Relaxed surfaces of W10Mo3TaAs (P4/nmm)

Miller indices refer to the conventional cell with roughly a = 3.2 Å, c = 47.2 Å. A slab's termination, or an adsorbate's site, needn't be the most stable one. Unless it was free, the lattice is the bulk crystal's, which may come from another functional.

A (113) slab (10 As, 30 Mo, 10 Ta and 100 W atoms), relaxed in r2SCAN:
150
Lattice="4.5068 0 0 2.2534 47.7047 0 0 0 25.8351" pbc="T T F"
As 2.253 24.348 6.794
W 4.507 7.574 7.724
Mo 4.507 25.149 7.673
W 4.507 39.442 7.652
W 2.253 40.901 7.816
W 2.254 9.035 7.887
Mo 2.253 26.633 7.909
W 4.507 42.452 8.012
W 4.507 10.595 8.096
Ta 4.507 28.161 8.073
W 2.253 43.955 8.211
W 2.254 12.072 8.294
Mo 2.253 29.733 8.344
W 4.507 45.501 8.438
W 4.507 13.622 8.539
As 2.253 20.685 8.537
W 4.506 31.234 8.641
Mo 2.253 15.123 8.69
W 2.253 47.036 8.666
W 2.253 0.885 8.908
Ta 4.507 16.731 8.872
W 2.253 32.781 8.857
W 4.507 2.449 9.13
W 4.506 34.307 9.087
Mo 2.253 18.259 9.188
W 2.254 3.999 9.345
Mo 4.507 19.786 9.326
W 2.253 35.869 9.278
As 4.507 23.306 9.44
W 4.507 5.551 9.517
W 4.506 37.41 9.454
W 2.253 38.928 9.592
W 2.253 7.068 9.666
Mo 2.254 24.575 9.803
W 4.507 40.525 9.901
W 4.507 8.662 9.972
Mo 4.507 26.126 10.031
W 2.253 42.072 10.131
W 2.254 10.216 10.206
Ta 2.253 27.747 10.299
W 4.507 11.784 10.447
W 4.507 43.64 10.364
Mo 4.507 29.323 10.525
W 2.253 45.182 10.585
W 2.253 13.349 10.665
W 2.253 30.861 10.75
W 4.507 46.738 10.812
Mo 4.507 14.894 10.884
W 4.507 0.572 11.035
W 4.507 32.428 10.987
Ta 2.253 16.47 11.113
W 2.253 33.975 11.205
W 2.253 2.125 11.257
Mo 4.506 18.108 11.322
W 4.507 35.525 11.43
W 4.507 3.662 11.491
Mo 2.253 19.707 11.563
As 4.506 20.957 11.569
W 2.253 37.064 11.646
W 2.253 5.208 11.709
As 2.254 22.901 11.778
W 4.507 6.761 11.937
W 4.507 38.62 11.871
Mo 4.507 24.109 12.048
W 2.253 40.171 12.104
W 2.253 8.315 12.17
Mo 2.254 25.709 12.268
W 4.507 9.897 12.429
W 4.507 41.741 12.363
Ta 4.507 27.337 12.503
W 2.253 43.294 12.587
W 2.253 11.455 12.655
Mo 2.254 28.962 12.732
W 4.507 44.856 12.804
W 4.507 13.042 12.88
W 4.507 30.512 12.955
W 2.254 46.402 13.032
Mo 2.253 14.591 13.103
W 2.253 0.259 13.248
W 2.253 32.098 13.18
Ta 4.507 16.217 13.333
W 4.507 33.657 13.406
W 4.507 1.812 13.472
Mo 2.253 17.844 13.567
W 2.254 3.382 13.731
W 2.254 35.238 13.665
Mo 4.507 19.444 13.787
W 4.507 36.792 13.898
W 4.507 4.934 13.964
As 2.253 20.653 14.057
W 2.254 38.345 14.126
W 2.254 6.49 14.189
As 4.507 22.596 14.266
Mo 2.254 23.846 14.272
W 4.507 39.891 14.344
W 4.507 8.028 14.405
Mo 4.507 25.445 14.513
W 2.254 9.579 14.63
W 2.253 41.428 14.579
Ta 2.254 27.084 14.723
W 4.507 11.125 14.848
W 4.507 42.982 14.8
Mo 4.507 28.659 14.951
W 2.253 44.52 15.023
W 2.254 12.692 15.085
W 2.254 30.205 15.171
Mo 4.507 14.23 15.31
W 4.507 46.076 15.25
W 4.507 31.77 15.388
Ta 2.253 15.806 15.537
W 2.253 47.618 15.471
W 2.253 33.337 15.629
W 2.254 1.481 15.704
Mo 4.507 17.428 15.804
W 4.507 3.029 15.934
W 4.507 34.891 15.863
Mo 2.253 18.978 16.032
W 2.254 4.625 16.243
W 2.253 36.485 16.169
W 4.507 38.003 16.318
W 4.507 6.143 16.382
As 4.507 20.247 16.395
Mo 4.507 23.767 16.509
W 2.253 39.554 16.49
W 2.254 7.684 16.557
Mo 2.254 25.295 16.647
W 4.507 9.247 16.748
W 4.507 41.105 16.705
W 2.253 42.668 16.927
W 2.254 10.773 16.979
Ta 4.507 26.822 16.964
Mo 2.253 28.43 17.145
W 4.507 12.32 17.194
W 4.507 44.222 17.169
As 2.254 22.868 17.298
W 4.507 29.931 17.296
W 2.254 45.757 17.397
Mo 2.253 13.821 17.491
W 2.253 31.482 17.542
W 4.507 47.303 17.624
W 4.506 32.958 17.739
W 4.507 1.101 17.823
Ta 4.507 15.392 17.762
Mo 2.253 16.92 17.926
W 2.253 34.518 17.948
W 2.253 2.652 18.019
W 4.506 35.98 18.111
W 4.507 4.111 18.184
Mo 4.507 18.404 18.162
As 2.254 19.206 19.041

A (104) slab (8 As, 24 Mo, 8 Ta and 80 W atoms), relaxed in r2SCAN:
120
Lattice="3.1868 0 0 0 48.9135 0 0 0 27.0778" pbc="T T F"
As 0.797 18.779 7.607
Mo 2.39 26.635 7.592
W 0.797 44.688 7.767
W 2.39 13.726 7.874
W 2.39 39.745 8.022
W 0.797 8.836 8.126
W 0.797 34.761 8.247
W 2.39 3.857 8.355
Ta 2.39 16.798 8.454
Mo 0.797 24.99 8.54
Mo 2.39 30.024 8.477
W 0.797 47.812 8.603
W 2.39 42.881 8.668
W 0.797 11.923 8.786
W 0.797 37.904 8.915
W 2.39 7.002 9.02
W 2.39 32.945 9.153
W 0.797 2.024 9.257
Mo 2.39 19.944 9.28
Ta 0.797 27.921 9.359
As 2.39 23.045 9.471
W 2.39 45.907 9.485
Mo 0.797 14.939 9.578
W 0.797 40.898 9.752
W 2.39 9.989 9.874
W 2.39 35.927 9.991
W 0.797 5.016 10.091
W 0.797 30.932 10.247
W 2.39 0.022 10.328
Mo 0.797 18.061 10.323
Mo 2.39 25.8 10.492
W 0.797 43.921 10.637
W 2.39 13.029 10.759
As 0.797 20.983 10.906
W 2.39 38.945 10.886
W 0.797 8.036 10.993
W 0.797 33.955 11.125
W 2.39 3.052 11.221
Mo 2.39 28.963 11.375
W 0.797 46.981 11.506
Ta 2.39 16.126 11.551
Mo 0.797 23.734 11.555
W 2.39 41.984 11.723
W 0.797 11.082 11.836
W 0.797 36.994 11.96
W 2.39 6.091 12.066
W 2.39 32.017 12.22
W 0.797 1.111 12.309
Mo 2.39 19.32 12.252
Ta 0.797 26.93 12.448
W 2.39 45.046 12.544
Mo 0.797 14.156 12.664
W 0.797 40.044 12.814
W 2.39 9.15 12.923
As 2.39 22.277 12.948
W 2.39 35.065 13.058
W 0.797 4.156 13.16
W 0.797 30.04 13.288
W 2.39 48.093 13.402
Mo 0.797 17.319 13.473
Mo 2.39 24.951 13.605
W 0.797 43.09 13.676
W 2.39 12.23 13.789
W 2.39 38.114 13.918
W 0.797 7.205 14.02
As 0.797 19.993 14.13
W 0.797 33.119 14.155
W 2.39 2.225 14.263
Mo 2.39 28.113 14.414
W 0.797 46.137 14.534
Ta 2.39 15.339 14.63
Mo 0.797 22.949 14.826
W 2.39 41.158 14.769
W 0.797 10.253 14.858
W 0.797 36.178 15.012
W 2.39 5.275 15.118
W 2.39 31.187 15.242
W 0.797 0.286 15.354
Mo 2.39 18.536 15.523
Ta 0.797 26.144 15.527
W 2.39 44.202 15.572
Mo 0.797 13.306 15.703
W 0.797 39.217 15.857
W 2.39 8.315 15.952
W 2.39 34.233 16.085
W 0.797 3.324 16.192
As 2.39 21.287 16.172
W 0.797 29.241 16.319
W 2.39 47.262 16.441
Mo 0.797 16.47 16.585
W 0.797 42.248 16.75
W 2.39 11.338 16.831
Mo 2.39 24.208 16.755
W 2.39 37.253 16.987
W 0.797 6.343 17.086
W 0.797 32.28 17.204
W 2.39 1.372 17.326
Mo 2.39 27.33 17.5
As 0.797 19.224 17.607
W 0.797 45.276 17.593
Ta 2.39 14.348 17.719
Mo 0.797 22.326 17.798
W 2.39 40.246 17.821
W 0.797 9.324 17.924
W 0.797 35.268 18.058
W 2.39 4.366 18.163
W 2.39 30.347 18.291
W 0.797 48.302 18.41
Mo 2.39 17.279 18.538
W 2.39 43.371 18.475
Mo 0.797 12.246 18.601
Ta 0.797 25.471 18.624
W 0.797 38.412 18.722
W 2.39 7.509 18.831
W 2.39 33.433 18.952
W 0.797 2.525 19.055
W 0.797 28.544 19.204
W 2.39 46.495 19.311
Mo 0.797 15.635 19.486
As 2.39 23.49 19.47
